Relaxed point defects in Ag2InAlO4 (P-3m1)

Each is one defect in a periodic cell, named by the atoms that it adds and removes. Nearby atoms may have rearranged, and its site needn't be the most stable one. Unless it was free, the lattice is the bulk crystal's, which may come from another functional.

Al in place of one Ag atom (Ag23Al13In12O48, charge +2), loosely relaxed in r2SCAN:
96
Lattice="9.2129 5.3191 0 0 10.6381 0 0 0 12.5567" pbc="T T T"
In 1.533 2.665 0.028
In 4.608 2.662 -0.001
In 3.069 5.323 0.002
In 4.599 7.98 0.002
In 7.667 7.983 0.038
In 6.137 10.642 0.002
In 7.673 13.298 0.003
In 9.204 15.95 0.031
O 3.048 1.77 1.206
O 1.518 4.42 1.212
O 4.6 4.433 1.194
O 7.677 4.45 1.212
O 3.063 7.093 1.194
O 6.151 7.089 1.206
O 7.684 9.743 1.207
O 1.526 9.769 1.203
O 4.6 9.755 1.187
O 6.136 12.415 1.196
O 9.209 12.413 1.192
O 0.002 1.773 1.533
Al 0.105 1.771 3.284
Ag 3.027 1.775 3.27
Ag 1.508 4.388 3.274
Ag 4.612 4.438 3.272
Ag 7.699 4.472 3.274
Ag 3.063 7.085 3.273
Ag 6.168 7.096 3.273
Ag 7.689 9.724 3.274
Ag 1.513 9.784 3.267
Ag 4.603 9.753 3.268
Ag 6.142 12.421 3.275
Ag 9.211 12.406 3.27
O 0.002 1.77 5.034
O 3.068 1.785 5.345
O 1.544 4.42 5.346
O 1.526 9.748 5.344
O 7.691 15.069 5.349
O 4.617 4.438 5.364
O 0 7.08 5.363
O 3.07 7.089 5.367
O 6.143 7.105 5.352
O 7.667 9.746 5.352
O 4.596 9.758 5.364
O 6.142 12.414 5.369
Al 1.589 2.689 6.283
Al 4.626 2.672 6.278
Al 3.091 5.328 6.278
Al 6.15 5.327 6.263
Al 1.534 7.958 6.276
Al 4.592 7.99 6.277
Al 7.625 8.009 6.274
Al 0.003 10.579 6.274
Al 3.065 10.64 6.26
Al 6.124 10.646 6.278
Al 9.21 10.629 6.263
Al 7.68 13.279 6.278
O 1.474 0.924 7.108
O 0.001 3.471 7.107
O 7.745 6.243 7.105
O 3.086 3.555 7.18
O 6.166 3.562 7.174
O 1.534 6.176 7.171
O 4.627 6.217 7.175
O 0.002 8.848 7.178
O 3.049 8.875 7.169
O 6.127 8.875 7.182
O 4.583 11.54 7.17
O 7.677 11.502 7.174
Ag 1.504 0.904 9.274
Ag 3.073 3.548 9.297
Ag 6.156 3.558 9.283
Ag 1.532 6.186 9.28
Ag 4.618 6.213 9.284
Ag 7.709 6.226 9.274
Ag 9.21 8.829 9.275
Ag -0.001 8.862 9.293
Ag 3.057 8.871 9.277
Ag 6.137 8.868 9.297
Ag 4.593 11.534 9.279
Ag 7.676 11.512 9.282
O 1.497 0.906 11.42
O 3.059 3.543 11.392
O 6.147 3.553 11.377
O 1.531 6.194 11.375
O 4.61 6.209 11.377
O 7.707 6.229 11.421
O 9.206 8.828 11.421
O 3.061 8.866 11.371
O 6.146 8.862 11.391
O 4.597 11.531 11.374
O 7.673 11.52 11.376
O 9.209 14.193 11.387
In 3.07 10.635 12.545
In 6.138 5.319 12.554
In 1.532 7.976 12.553
In 9.206 10.642 12.552

Al in place of one Ag atom (Ag23Al13In12O48, charge +1, atomic moments summing to 0.7 μB), loosely relaxed in r2SCAN:
96
Lattice="9.2129 5.3191 0 0 10.6381 0 0 0 12.5567" pbc="T T T"
In 1.528 2.66 0.033
In 3.064 5.323 0.002
In 9.206 5.323 0.037
In 4.597 7.982 0.006
In 7.673 7.977 0.045
In 6.134 10.642 0.004
In 7.669 13.3 0.002
O 3.06 1.767 1.182
O 1.519 4.431 1.19
O 4.599 4.433 1.187
O 7.669 4.444 1.193
O 3.063 7.093 1.194
O 6.139 7.086 1.196
O 1.533 9.762 1.184
O 4.598 9.755 1.187
O 7.68 9.753 1.193
O 6.136 12.414 1.194
O 9.208 12.415 1.185
O 9.206 7.093 1.487
Al 0.145 1.776 3.281
Ag 3.03 1.773 3.268
Ag 1.507 4.388 3.273
Ag 4.609 4.436 3.27
Ag 7.695 4.467 3.273
Ag 3.062 7.088 3.277
Ag 6.159 7.093 3.276
Ag 7.689 9.73 3.275
Ag 1.517 9.785 3.267
Ag 4.601 9.755 3.271
Ag 6.138 12.418 3.277
Ag 9.211 12.407 3.268
O 9.211 7.09 5.073
O 3.08 1.783 5.365
O 1.548 4.431 5.367
O 4.615 4.437 5.367
O 0.001 7.083 5.366
O 3.071 7.09 5.374
O 6.136 7.102 5.367
O 1.532 9.741 5.364
O 4.601 9.755 5.37
O 7.666 9.752 5.367
O 6.143 12.412 5.375
O 7.685 15.062 5.365
Al 1.577 2.682 6.27
Al 4.62 2.667 6.281
Al 0 5.312 6.265
Al 3.084 5.325 6.281
Al 6.149 5.323 6.265
Al 1.535 7.965 6.279
Al 4.598 7.985 6.281
Al 7.64 8 6.266
Al 0.001 10.594 6.264
Al 3.069 10.64 6.263
Al 6.132 10.643 6.281
Al 7.68 13.285 6.28
O 1.48 0.919 7.117
O 0.001 3.479 7.12
O 7.736 6.239 7.119
O 3.081 3.55 7.184
O 6.155 3.556 7.179
O 1.533 6.19 7.179
O 4.62 6.21 7.18
O 0.002 8.856 7.182
O 3.06 8.872 7.177
O 6.135 8.87 7.187
O 4.595 11.531 7.179
O 7.681 11.512 7.18
Ag 1.507 0.902 9.269
Ag 3.068 3.546 9.295
Ag 6.148 3.555 9.282
Ag 1.531 6.197 9.281
Ag 4.613 6.209 9.285
Ag 7.704 6.224 9.273
Ag 9.209 8.832 9.273
Ag 3.064 8.868 9.28
Ag 6.141 8.865 9.3
Ag 4.599 11.529 9.28
Ag 7.676 11.518 9.283
Ag 9.211 14.187 9.295
O 1.502 0.903 11.401
O 3.056 3.542 11.385
O 6.14 3.549 11.37
O 1.531 6.204 11.368
O 4.601 6.21 11.374
O 7.699 6.224 11.407
O 9.204 8.834 11.406
O 3.066 8.862 11.367
O 6.148 8.859 11.392
O 4.604 11.528 11.367
O 7.67 11.525 11.373
O 9.207 14.198 11.386
In 6.132 5.318 12.547
In 3.073 10.634 12.536
In 9.208 10.645 12.545
In 4.606 2.661 12.555
In 1.533 7.978 12.554

In in place of one O atom (Ag24Al12In13O47, charge +1), loosely relaxed in r2SCAN:
96
Lattice="9.2129 5.3191 0 0 10.6381 0 0 0 12.5567" pbc="T T T"
In 3.044 5.302 0.014
In 6.114 5.318 0.004
In 4.629 7.961 0.025
In 7.663 13.319 0.023
In 7.769 7.923 0.056
O 7.767 4.527 1.112
O 1.488 9.822 1.088
O 2.967 1.74 1.152
O 1.495 4.369 1.158
O 4.59 4.416 1.205
O 0.006 7.116 1.186
O 3.053 7.094 1.203
O 6.174 7.074 1.221
O 4.587 9.762 1.19
O 7.69 9.755 1.198
O 6.117 12.429 1.203
In 0.855 0.892 2.397
Ag 1.551 4.435 3.244
Ag 7.72 4.499 3.234
Ag 7.419 10.197 3.248
Ag 4.635 4.443 3.291
Ag 3.143 6.906 3.281
Ag 6.028 7.062 3.29
Ag 1.768 9.213 3.301
Ag 4.59 9.76 3.274
Ag 9.202 12.391 3.267
Ag 3.272 12.512 3.279
Ag 6.127 12.602 3.282
Ag 8.602 7.956 3.521
O 1.534 4.431 5.341
O 7.669 4.43 5.337
O 7.653 9.796 5.35
O 4.606 4.44 5.38
O 3.081 7.071 5.364
O 6.119 7.094 5.374
O 1.563 9.714 5.37
O 4.611 9.748 5.365
O 3.106 12.422 5.366
O 6.141 12.435 5.364
O 9.209 12.406 5.353
O 9.211 7.095 5.454
Al 0.001 0.001 6.237
Al 1.53 2.655 6.257
Al 4.607 2.662 6.289
Al 3.066 5.316 6.284
Al 6.13 5.312 6.281
Al 1.538 7.974 6.283
Al 4.608 7.97 6.293
Al 7.672 7.964 6.342
Al 3.085 10.626 6.259
Al 6.145 10.642 6.288
Al 9.202 10.652 6.266
Al 7.671 13.307 6.27
O 1.564 11.502 7.125
O 9.204 14.191 7.145
O 3.055 3.549 7.17
O 6.139 3.55 7.181
O 1.529 6.208 7.165
O 4.598 6.201 7.194
O 7.648 6.18 7.159
O 3.088 8.845 7.178
O 6.151 8.861 7.193
O 9.196 8.908 7.155
O 4.622 11.518 7.172
O 7.671 11.544 7.177
Ag 7.597 6.2 9.216
Ag 9.184 8.931 9.226
Ag 1.59 11.504 9.175
Ag 9.205 14.158 9.228
Ag 3.061 3.546 9.272
Ag 6.133 3.548 9.294
Ag 1.531 6.2 9.271
Ag 4.585 6.198 9.303
Ag 3.091 8.841 9.274
Ag 6.155 8.855 9.324
Ag 4.629 11.521 9.269
Ag 7.667 11.547 9.286
O 1.618 11.501 11.228
O 7.548 6.228 11.264
O 9.161 8.936 11.279
O 9.204 14.143 11.315
O 3.041 3.528 11.374
O 6.124 3.546 11.394
O 1.535 6.202 11.37
O 4.569 6.194 11.402
O 3.092 8.83 11.37
O 6.193 8.827 11.441
O 4.64 11.529 11.364
O 7.664 11.562 11.385
In 9.175 5.366 12.22
In 1.441 2.636 12.419
In 1.535 7.973 12.523
In 3.106 10.619 12.473
In 9.198 10.655 12.535
In 4.577 2.653 12.552
In 6.158 10.629 12.553

In in place of one O atom (Ag24Al12In13O47, charge +3), loosely relaxed in r2SCAN:
96
Lattice="9.2129 5.3191 0 0 10.6381 0 0 0 12.5567" pbc="T T T"
In 4.614 2.666 0.017
In 3.088 5.314 0.037
In 6.136 5.317 0.031
In 4.613 7.975 0.026
In 7.656 7.994 0.034
In 6.143 10.644 0.013
In 9.207 10.648 0.012
In 7.675 13.296 0.061
O 7.867 4.59 1.096
O 1.454 9.835 1.071
O 2.898 1.736 1.162
O 1.513 4.337 1.152
O 4.615 4.411 1.232
O 0.023 7.118 1.208
O 3.059 7.101 1.219
O 6.19 7.083 1.228
O 7.69 9.747 1.212
O 4.579 9.767 1.203
O 6.121 12.434 1.236
In 0.66 0.906 2.135
Ag 7.713 4.474 3.233
Ag 1.567 4.446 3.252
Ag 4.61 4.444 3.307
Ag 3.107 6.981 3.297
Ag 0.012 7.088 3.287
Ag 6.046 7.081 3.309
Ag 1.716 9.393 3.272
Ag 4.592 9.754 3.292
Ag 7.438 10.173 3.276
Ag 3.137 12.439 3.275
Ag 6.084 12.568 3.31
Ag 8.669 7.935 3.573
O 1.523 4.421 5.345
O 7.67 4.445 5.323
O 1.559 9.723 5.326
O 3.093 12.414 5.343
O 0.015 1.762 5.423
O 4.604 4.441 5.374
O 3.068 7.073 5.365
O 6.121 7.101 5.385
O 4.612 9.75 5.374
O 7.657 9.776 5.366
O 6.139 12.437 5.372
O 9.205 12.396 5.354
Al 9.211 15.952 6.235
Al 1.537 2.654 6.262
Al 4.611 2.663 6.287
Al 3.064 5.318 6.286
Al 6.13 5.32 6.287
Al 1.538 7.963 6.269
Al 4.6 7.973 6.297
Al 3.085 10.629 6.257
Al 6.138 10.646 6.305
Al 9.203 10.642 6.283
Al 7.669 13.302 6.268
Al 7.656 7.976 6.358
O 0 8.874 7.113
O 1.556 11.496 7.118
O 3.061 3.537 7.158
O 6.151 3.563 7.183
O 1.526 6.196 7.173
O 4.593 6.204 7.198
O 7.662 6.192 7.164
O 3.067 8.854 7.165
O 6.141 8.867 7.207
O 9.196 8.88 7.176
O 4.609 11.53 7.176
O 7.67 11.538 7.19
Ag 3.11 3.565 9.242
Ag 7.615 6.247 9.231
Ag 1.596 11.522 9.169
Ag 9.209 14.094 9.172
Ag 1.54 6.169 9.279
Ag 4.593 6.207 9.307
Ag 3.072 8.845 9.261
Ag 6.124 8.877 9.315
Ag 9.177 8.875 9.265
Ag 4.625 11.539 9.277
Ag 7.664 11.528 9.304
Ag 6.161 14.193 9.302
O 3.144 3.571 11.34
O 7.606 6.29 11.327
O 1.589 11.538 11.258
O 9.211 13.992 11.254
O 1.55 6.142 11.387
O 4.612 6.207 11.421
O 3.061 8.84 11.369
O 9.153 8.84 11.379
O 6.138 8.865 11.419
O 7.672 11.53 11.417
O 4.623 11.555 11.385
O 6.181 14.199 11.424
In 9.184 15.85 11.998
In 1.57 2.708 12.327
In 1.547 7.931 12.52
In 3.112 10.614 12.477

In in place of one O atom (Ag24Al12In13O47, charge +2, atomic moments summing to 0.8 μB), loosely relaxed in r2SCAN:
96
Lattice="9.2129 5.3191 0 0 10.6381 0 0 0 12.5567" pbc="T T T"
In 4.592 2.655 0
In 3.056 5.306 0.031
In 6.116 5.314 0.019
In 4.616 7.959 0.026
In 6.147 10.632 0.007
In 9.196 10.652 0.002
In 7.668 13.302 0.041
In 7.708 7.951 0.054
O 2.926 1.731 1.148
O 1.496 4.33 1.142
O 7.794 4.54 1.104
O 1.477 9.832 1.085
O 4.591 4.404 1.217
O 0.01 7.113 1.201
O 3.046 7.095 1.211
O 6.172 7.074 1.227
O 7.685 9.745 1.21
O 4.575 9.761 1.191
O 6.112 12.427 1.218
In 0.9 1.002 2.223
Ag 1.535 4.41 3.245
Ag 7.739 4.516 3.234
Ag 4.624 4.451 3.299
Ag 3.095 6.954 3.291
Ag 5.999 7.068 3.303
Ag 1.689 9.327 3.288
Ag 4.58 9.755 3.281
Ag 7.442 10.149 3.273
Ag 9.211 12.39 3.281
Ag 3.294 12.497 3.287
Ag 6.147 12.585 3.297
Ag 8.586 7.861 3.535
O 1.53 4.428 5.343
O 7.677 4.443 5.334
O 0.002 1.776 5.446
O 4.611 4.444 5.376
O 3.075 7.075 5.367
O 6.121 7.101 5.381
O 1.561 9.72 5.353
O 4.613 9.752 5.368
O 7.656 9.782 5.364
O 3.109 12.421 5.36
O 6.149 12.438 5.37
O 9.21 12.402 5.358
Al 0 0.003 6.237
Al 1.534 2.659 6.256
Al 4.615 2.667 6.289
Al 3.068 5.32 6.283
Al 6.135 5.319 6.286
Al 1.54 7.972 6.28
Al 4.606 7.975 6.297
Al 7.668 7.975 6.348
Al 3.089 10.63 6.256
Al 6.145 10.646 6.298
Al 9.207 10.649 6.277
Al 7.676 13.308 6.271
O 0 8.874 7.135
O 1.564 11.505 7.119
O 3.062 3.547 7.16
O 6.149 3.559 7.184
O 1.531 6.205 7.172
O 4.598 6.205 7.197
O 7.655 6.191 7.168
O 3.08 8.853 7.172
O 6.145 8.868 7.203
O 9.202 8.899 7.169
O 4.622 11.526 7.174
O 7.675 11.542 7.187
Ag 3.089 3.559 9.247
Ag 7.61 6.226 9.229
Ag 9.171 8.904 9.243
Ag 1.587 11.508 9.166
Ag 9.206 14.13 9.206
Ag 6.149 3.552 9.298
Ag 1.535 6.185 9.278
Ag 4.59 6.202 9.307
Ag 3.081 8.84 9.265
Ag 6.136 8.866 9.322
Ag 4.628 11.531 9.27
Ag 7.666 11.538 9.299
O 1.594 11.506 11.234
O 3.101 3.554 11.344
O 7.574 6.257 11.302
O 9.134 8.895 11.323
O 9.204 14.081 11.291
O 6.147 3.549 11.408
O 1.534 6.169 11.382
O 4.582 6.193 11.413
O 3.072 8.822 11.365
O 6.16 8.842 11.434
O 4.629 11.539 11.372
O 7.663 11.542 11.404
In 9.175 15.929 12.154
In 1.506 2.677 12.318
In 1.531 7.952 12.522
In 3.106 10.607 12.455

In in place of one Ag atom (Ag23Al12In13O48, charge +2), loosely relaxed in r2SCAN:
96
Lattice="9.2129 5.3191 0 0 10.6381 0 0 0 12.5567" pbc="T T T"
In 4.611 2.664 0.014
In 3.075 5.324 0.016
In 6.139 5.32 0.012
In 1.533 7.971 0.014
In 4.597 7.983 0.016
In 3.07 10.637 0.004
In 6.132 10.642 0.015
In 9.211 10.639 0.01
In 7.675 13.292 0.016
O 3.04 1.78 1.196
O 1.525 4.404 1.202
O 4.606 4.435 1.21
O 7.696 4.454 1.202
O 3.067 7.092 1.212
O 6.166 7.101 1.2
O 9.21 7.093 1.235
O 7.682 9.725 1.199
O 1.514 9.772 1.195
O 4.599 9.755 1.205
O 6.139 12.413 1.212
O 9.21 12.408 1.209
In 0.009 1.786 3.243
Ag 3.058 1.778 3.265
Ag 1.53 4.413 3.267
Ag 4.613 4.438 3.283
Ag 7.692 4.449 3.267
Ag 3.067 7.088 3.285
Ag 6.153 7.101 3.268
Ag 7.673 9.741 3.268
Ag 1.524 9.758 3.265
Ag 4.598 9.756 3.281
Ag 6.142 12.418 3.285
Ag 9.212 12.404 3.283
O 3.061 1.78 5.347
O 1.536 4.418 5.345
O 7.69 4.439 5.346
O 9.212 7.092 5.273
O 1.525 9.757 5.349
O 4.616 4.439 5.369
O 0 7.081 5.37
O 3.071 7.091 5.372
O 6.151 7.101 5.35
O 7.673 9.741 5.351
O 4.597 9.758 5.372
O 6.143 12.413 5.372
Al 1.575 2.682 6.301
Al 4.622 2.669 6.281
Al 3.087 5.328 6.282
Al 6.146 5.323 6.275
Al 1.535 7.962 6.281
Al 4.592 7.989 6.282
Al 7.637 8.001 6.301
Al 0.001 10.593 6.299
Al 3.069 10.64 6.273
Al 6.127 10.646 6.281
Al 9.211 10.634 6.275
Al 7.679 13.281 6.282
O 1.505 0.905 7.142
O 0 3.512 7.142
O 7.707 6.223 7.142
O 3.082 3.554 7.175
O 6.164 3.558 7.176
O 1.538 6.18 7.176
O 4.625 6.219 7.177
O 0 8.852 7.176
O 3.05 8.873 7.176
O 6.13 8.872 7.178
O 4.588 11.54 7.176
O 7.676 11.504 7.178
Ag 1.525 0.892 9.262
Ag 3.088 3.557 9.282
Ag 1.539 6.191 9.292
Ag 4.616 6.216 9.293
Ag 7.686 6.211 9.264
Ag -0.001 8.845 9.282
Ag 3.057 8.867 9.29
Ag 6.123 8.876 9.284
Ag 9.212 8.855 9.264
Ag 4.597 11.536 9.29
Ag 7.673 11.512 9.293
Ag 6.156 14.189 9.292
O 1.527 0.891 11.37
O 3.095 3.562 11.372
O 1.537 6.194 11.39
O 4.613 6.214 11.391
O 7.682 6.209 11.373
O 3.059 8.865 11.387
O 6.115 8.88 11.372
O 9.21 8.859 11.372
O 4.599 11.535 11.387
O 7.672 11.515 11.391
O 6.152 14.188 11.391
O 9.21 14.155 11.371
In 1.555 2.673 12.505
In 7.652 7.992 12.507
In 9.211 15.931 12.507

In in place of one Ag atom (Ag23Al12In13O48, charge +1, atomic moments summing to 0.8 μB), loosely relaxed in r2SCAN:
96
Lattice="9.2129 5.3191 0 0 10.6381 0 0 0 12.5567" pbc="T T T"
In 4.607 2.66 0.018
In 3.073 5.32 0.018
In 6.139 5.322 0.007
In 1.535 7.975 0.016
In 4.6 7.98 0.018
In 3.07 10.638 0.001
In 6.136 10.641 0.017
In 9.209 10.637 0.006
In 7.675 13.292 0.018
O 9.211 7.092 1.122
O 3.043 1.781 1.181
O 1.527 4.405 1.183
O 4.608 4.435 1.21
O 7.695 4.451 1.183
O 3.067 7.091 1.216
O 6.164 7.103 1.184
O 7.679 9.726 1.183
O 1.514 9.77 1.18
O 4.599 9.755 1.206
O 6.139 12.411 1.216
O 9.211 12.406 1.208
In 0.015 1.791 3.227
Ag 3.058 1.778 3.265
Ag 1.53 4.415 3.267
Ag 4.611 4.437 3.288
Ag 7.693 4.451 3.266
Ag 3.069 7.092 3.291
Ag 6.156 7.1 3.267
Ag 7.675 9.739 3.266
Ag 1.524 9.761 3.264
Ag 4.6 9.755 3.286
Ag 6.141 12.413 3.292
Ag 9.211 12.405 3.287
O 3.069 1.775 5.361
O 1.534 4.43 5.362
O 4.608 4.435 5.376
O 7.68 4.436 5.361
O -0.001 7.091 5.376
O 3.07 7.092 5.377
O 6.143 7.094 5.363
O 9.211 7.092 5.362
O 1.533 9.754 5.361
O 4.604 9.754 5.377
O 7.676 9.751 5.363
O 6.142 12.413 5.377
Al 1.548 2.668 6.293
Al 4.611 2.661 6.286
Al 3.074 5.324 6.286
Al 6.14 5.319 6.282
Al 1.536 7.975 6.285
Al 4.601 7.981 6.286
Al 7.662 7.987 6.293
Al -0.001 10.623 6.29
Al 3.074 10.637 6.279
Al 6.139 10.642 6.285
Al 9.212 10.642 6.281
Al 7.675 13.295 6.286
O 1.533 0.889 7.165
O -0.001 3.545 7.166
O 3.068 3.545 7.176
O 6.147 3.549 7.185
O 1.536 6.2 7.184
O 4.609 6.209 7.185
O 7.679 6.208 7.167
O 0 8.869 7.175
O 3.065 8.867 7.184
O 6.144 8.864 7.177
O 4.602 11.53 7.184
O 7.676 11.521 7.184
Ag 3.087 3.556 9.28
Ag 1.539 6.204 9.299
Ag 4.605 6.21 9.299
Ag 7.664 6.198 9.259
Ag 3.066 8.861 9.296
Ag 6.125 8.875 9.28
Ag 9.212 8.879 9.259
Ag 1.546 11.518 9.257
Ag 4.607 11.531 9.296
Ag 7.672 11.524 9.298
Ag 6.145 14.182 9.3
Ag 9.212 14.166 9.279
O 7.662 6.197 11.341
O 9.211 8.881 11.34
O 1.549 11.516 11.338
O 3.095 3.56 11.368
O 1.539 6.201 11.395
O 4.605 6.211 11.395
O 3.065 8.861 11.391
O 6.116 8.879 11.368
O 4.606 11.531 11.391
O 7.671 11.521 11.393
O 6.146 14.182 11.396
O 9.211 14.155 11.369
In 1.544 2.664 12.481
In 7.667 7.983 12.484
In 9.212 15.948 12.483

One interstitial F atom (Ag24Al12FIn12O48, charge -1), loosely relaxed in r2SCAN:
97
Lattice="9.2129 5.3191 0 0 10.6381 0 0 0 12.5567" pbc="T T T"
In 4.605 2.659 0.032
In 3.072 5.321 0.004
In 4.608 7.977 0.032
In 6.142 10.64 0.005
In 9.212 10.642 0.031
O -0.001 1.789 1.139
O 7.664 4.426 1.139
O 1.547 9.746 1.138
O 3.059 1.768 1.185
O 1.543 4.43 1.19
O 4.605 4.442 1.191
O -0.001 7.106 1.186
O 3.062 7.089 1.191
O 6.153 7.087 1.185
O 7.669 9.748 1.191
O 4.606 9.762 1.19
O 6.148 12.407 1.193
Ag 0.003 2.138 3.243
Ag 7.362 4.249 3.244
Ag 1.855 9.569 3.241
Ag 3.05 1.766 3.278
Ag 4.534 4.415 3.293
Ag 1.561 4.505 3.292
Ag 3.122 7.037 3.293
Ag 6.164 7.08 3.277
Ag 4.681 9.738 3.292
Ag 7.657 9.825 3.293
Ag 6.093 12.355 3.294
Ag 9.209 12.435 3.278
F 0.002 10.637 4.051
O 3.09 1.784 5.37
O 0.002 1.99 5.407
O 4.568 4.418 5.398
O 1.546 4.474 5.397
O 0.001 7.072 5.369
O 3.104 7.064 5.398
O 6.126 7.103 5.368
O 1.727 9.642 5.406
O 4.648 9.739 5.398
O 7.671 9.793 5.398
O 6.112 12.382 5.398
O 7.491 14.962 5.409
Al 0.007 10.637 5.988
Al 4.584 2.646 6.298
Al 1.523 2.687 6.29
Al 0.002 5.347 6.297
Al 3.073 5.319 6.292
Al 6.127 5.293 6.291
Al 1.57 7.977 6.292
Al 4.633 7.965 6.296
Al 7.694 8.007 6.292
Al 3.089 10.611 6.291
Al 6.144 10.637 6.293
Al 7.648 13.296 6.291
O 7.68 6.206 7.113
O 0.003 8.868 7.114
O 1.534 11.522 7.114
O 3.043 3.539 7.203
O 0.003 3.636 7.244
O 1.546 6.234 7.202
O 4.629 6.184 7.203
O 3.152 8.82 7.244
O 6.172 8.858 7.203
O 4.587 11.502 7.202
O 7.671 11.553 7.203
O 6.066 14.138 7.245
Ag 1.509 0.871 9.223
Ag 7.705 6.191 9.222
Ag 0.002 8.897 9.223
Ag 3.054 3.535 9.297
Ag 6.103 3.523 9.31
Ag 0.002 3.593 9.309
Ag 1.537 6.226 9.296
Ag 4.624 6.195 9.296
Ag 3.112 8.843 9.309
Ag 6.16 8.856 9.297
Ag 4.59 11.514 9.296
Ag 7.678 11.546 9.297
O 1.535 0.887 11.332
O 7.679 6.206 11.332
O 0 8.867 11.333
O 3.08 3.546 11.383
O 6.124 3.536 11.38
O 0 3.568 11.379
O 1.531 6.199 11.383
O 4.604 6.214 11.382
O 3.09 8.855 11.379
O 6.134 8.865 11.383
O 4.61 11.533 11.383
O 7.682 11.518 11.382
In 0 0.002 12.547
In 1.536 2.654 12.537
In 6.145 5.323 12.537
In 1.531 7.982 12.537
In 7.677 7.973 12.537
In 3.066 10.642 12.536
In 7.681 13.3 12.538
